Relaxed crystal structures

Ni5B3 (I4/mcm), relaxed in r2SCAN:
{"group": "I4/mcm", "cell": {"a": 5.155, "c": 10.156}, "sites": [["Ni", "4c", 0, 0, 0], ["Ni", "16l", 0.1726, 0.6726, 0.147], ["B", "4a", 0, 0, 0.25], ["B", "8h", 0.3775, 0.8775, 0]]}

Nb5SiB2 (I4/mcm), relaxed in r2SCAN:
{"group": "I4/mcm", "cell": {"a": 6.246, "c": 11.645}, "sites": [["Nb", "4c", 0, 0, 0], ["Nb", "16l", 0.1697, 0.6697, 0.1375], ["Si", "4a", 0, 0, 0.25], ["B", "8h", 0.3876, 0.8876, 0]]}

Cr5SiB2 (I4/mcm), relaxed in r2SCAN:
{"group": "I4/mcm", "cell": {"a": 5.675, "c": 10.379}, "sites": [["Cr", "4c", 0, 0, 0], ["Cr", "16l", 0.1695, 0.6695, 0.1358], ["Si", "4a", 0, 0, 0.25], ["B", "8h", 0.3821, 0.8821, 0]]}

Cr5B2P (I4/mcm), relaxed in r2SCAN:
{"group": "I4/mcm", "cell": {"a": 5.594, "c": 10.284}, "sites": [["Cr", "4c", 0, 0, 0], ["Cr", "16l", 0.171, 0.671, 0.138], ["B", "8h", 0.3835, 0.8835, 0], ["P", "4a", 0, 0, 0.25]]}

Pd5B3 (I4/mcm), relaxed in r2SCAN:
{"group": "I4/mcm", "cell": {"a": 5.551, "c": 11.881}, "sites": [["Pd", "4c", 0, 0, 0], ["Pd", "16l", 0.1782, 0.6782, 0.1485], ["B", "4a", 0, 0, 0.25], ["B", "8h", 0.3882, 0.8882, 0]]}

Ag5B3 (I4/mcm), relaxed in r2SCAN:
{"group": "I4/mcm", "cell": {"a": 5.705, "c": 13.02}, "sites": [["Ag", "4c", 0, 0, 0], ["Ag", "16l", 0.1858, 0.6858, 0.1528], ["B", "4a", 0, 0, 0.25], ["B", "8h", 0.4007, 0.9007, 0]]}
